Relaxed structures: Fm-3m GeTe(111) on P21/c Ba2Bi2O5(10-1)

4 cells of GeTe(111) on 1 of Ba2Bi2O5(10-1), with [1-21] along [010]; the film is strained by +3.6% and +2.5% in the plane and −2.5% along its normal. The learned potential PET-MAD placed the film on the substrate, for up to three pairs of terminations. DFT then relaxed up to 6 Å on each side of the interface, with the rest of the substrate held and the rest of the film rigid, and the same atoms of each slab alone.

The interface (16 Ba, 16 Bi, 28 Ge, 40 O and 28 Te atoms), relaxed in r2SCAN+rVV10:
128
Lattice="7.5427 0 0 0 8.6203 0 0 0 57.6" pbc="T T F"
Ba 0.66 6.762 6.851
O 1.459 0.677 6.968
Bi 2.479 2.457 7.081
O 2.978 6.426 7.369
O 0.318 3.999 7.47
O 4.264 1.748 7.944
Bi 4.588 5.367 8.005
Ba 6.76 1.452 8.203
O 5.864 7.023 8.186
O 1.994 2.577 9.214
Ba 3.182 8.35 9.166
Bi 0.833 4.322 9.514
O 0.628 8.157 9.675
O 3.927 5.553 10.004
O 6.839 3.179 10.316
Bi 6.623 7.065 10.49
Ba 4.309 2.9 10.744
O 5.502 0.195 10.77
Ba 0.582 1.342 11.85
O 1.77 4.078 11.809
Bi 2.849 5.858 12.081
O 3.107 1.109 12.233
O 0 7.272 12.568
O 4.436 4.816 12.903
Bi 4.694 0.066 13.054
O 5.773 1.847 13.327
Ba 6.961 4.582 13.286
O 2.001 5.739 14.349
Ba 3.19 3.003 14.389
Bi 0.923 7.52 14.621
O 0.665 2.77 14.773
O 3.771 0.313 15.108
O 6.878 6.477 15.443
Bi 6.62 1.727 15.594
Ba 4.353 6.244 15.826
O 5.541 3.508 15.867
Ba 0.582 4.665 16.929
O 1.77 7.401 16.889
Bi 2.849 0.561 17.161
O 3.107 4.432 17.313
O 0 1.975 17.648
O 4.436 8.138 17.982
Bi 4.694 3.389 18.134
O 5.773 5.169 18.406
Ba 6.961 7.905 18.366
O 2.001 0.442 19.429
Ba 3.19 6.326 19.469
Bi 0.923 2.222 19.701
O 0.665 6.093 19.852
O 3.771 3.636 20.187
O 6.878 1.179 20.522
Bi 6.62 5.05 20.674
Ba 4.344 0.867 20.929
O 5.589 6.824 20.916
O 1.704 2.151 21.948
Ba 0.607 7.99 22.006
Bi 2.926 3.812 22.257
O 3.091 7.687 22.413
O 0.068 5.25 22.882
O 4.394 2.581 22.979
Ba 6.917 2.554 23.348
Bi 4.634 6.647 23.262
O 5.761 8.435 23.476
O 0.712 0.449 24.499
O 2.334 3.955 24.688
Ba 3.134 0.996 24.838
Bi 0.933 5.475 24.828
O 4.076 7.075 25.277
Bi 6.582 8.383 25.52
O 6.92 4.253 25.677
O 5.95 1.767 25.831
Ba 4.378 4.827 26.427
Ge 7.374 2.722 26.739
Ge 0.904 7.043 27.816
Te 2.107 0.552 28.946
Te 2.027 4.935 29.041
Te 5.976 7.053 28.954
Te 5.826 2.831 29.051
Ge 7.205 0.685 30.543
Ge 7.024 4.889 30.551
Ge 3.162 7.135 30.716
Ge 3.355 2.771 30.946
Te 4.606 0.629 32.345
Te 0.865 2.747 32.355
Te 4.597 4.904 32.36
Te 0.871 7.117 32.391
Ge 2.088 0.62 34.035
Ge 5.86 2.775 34.035
Ge 2.088 4.93 34.035
Ge 5.86 7.085 34.035
Te 7.117 0.62 35.708
Te 3.345 2.775 35.708
Te 7.117 4.93 35.708
Te 3.345 7.085 35.708
Ge 4.603 0.62 37.381
Ge 0.831 2.775 37.381
Ge 4.603 4.93 37.381
Ge 0.831 7.085 37.381
Te 2.088 0.62 39.054
Te 5.86 2.775 39.054
Te 2.088 4.93 39.054
Te 5.86 7.085 39.054
Ge 7.117 0.62 40.727
Ge 3.345 2.775 40.727
Ge 7.117 4.93 40.727
Ge 3.345 7.085 40.727
Te 4.603 0.62 42.4
Te 0.831 2.775 42.4
Te 4.603 4.93 42.4
Te 0.831 7.085 42.4
Ge 2.088 0.62 44.073
Ge 5.86 2.775 44.073
Ge 2.088 4.93 44.073
Ge 5.86 7.085 44.073
Te 3.252 2.778 45.727
Te 3.252 7.088 45.727
Te 7.165 0.621 45.825
Te 7.165 4.931 45.825
Ge 0.935 2.773 47.254
Ge 0.935 7.083 47.254
Ge 4.664 0.628 47.776
Ge 4.664 4.938 47.776
Te 2.156 0.631 49.301
Te 5.759 2.78 49.279
Te 2.156 4.941 49.301
Te 5.759 7.09 49.279
Ge 3.382 2.783 50.653
Ge 3.382 7.093 50.653

The strained slab of Fm-3m GeTe(111) alone (28 Ge and 28 Te atoms), relaxed in r2SCAN+rVV10:
56
Lattice="7.5427 0 0 0 8.6203 0 0 0 38.4" pbc="T T F"
Ge 0.858 2.755 7.779
Ge 0.858 7.065 7.779
Te 2.118 0.599 9.102
Te 6.041 2.755 9.081
Te 2.118 4.909 9.102
Te 6.041 7.065 9.081
Ge 7.143 0.6 10.601
Ge 7.143 4.91 10.601
Ge 3.306 2.758 11.057
Ge 3.306 7.068 11.057
Te 4.659 0.601 12.488
Te 0.949 2.756 12.519
Te 4.659 4.911 12.488
Te 0.949 7.066 12.519
Ge 2.141 0.601 14.176
Ge 5.913 2.756 14.176
Ge 2.141 4.911 14.176
Ge 5.913 7.066 14.176
Te 7.17 0.601 15.849
Te 3.399 2.756 15.849
Te 7.17 4.911 15.849
Te 3.399 7.066 15.849
Ge 4.656 0.601 17.522
Ge 0.884 2.756 17.522
Ge 4.656 4.911 17.522
Ge 0.884 7.066 17.522
Te 2.141 0.601 19.195
Te 5.913 2.756 19.195
Te 2.141 4.911 19.195
Te 5.913 7.066 19.195
Ge 7.17 0.601 20.868
Ge 3.399 2.756 20.868
Ge 7.17 4.911 20.868
Ge 3.399 7.066 20.868
Te 4.656 0.601 22.541
Te 0.884 2.756 22.541
Te 4.656 4.911 22.541
Te 0.884 7.066 22.541
Ge 2.141 0.601 24.214
Ge 5.913 2.756 24.214
Ge 2.141 4.911 24.214
Ge 5.913 7.066 24.214
Te 3.305 2.759 25.868
Te 3.305 7.069 25.868
Te 7.218 0.602 25.966
Te 7.218 4.912 25.966
Ge 0.988 2.754 27.395
Ge 0.988 7.064 27.395
Ge 4.717 0.608 27.918
Ge 4.717 4.918 27.918
Te 2.21 0.611 29.442
Te 5.812 2.76 29.42
Te 2.21 4.921 29.442
Te 5.812 7.071 29.42
Ge 3.435 2.764 30.794
Ge 3.435 7.074 30.794
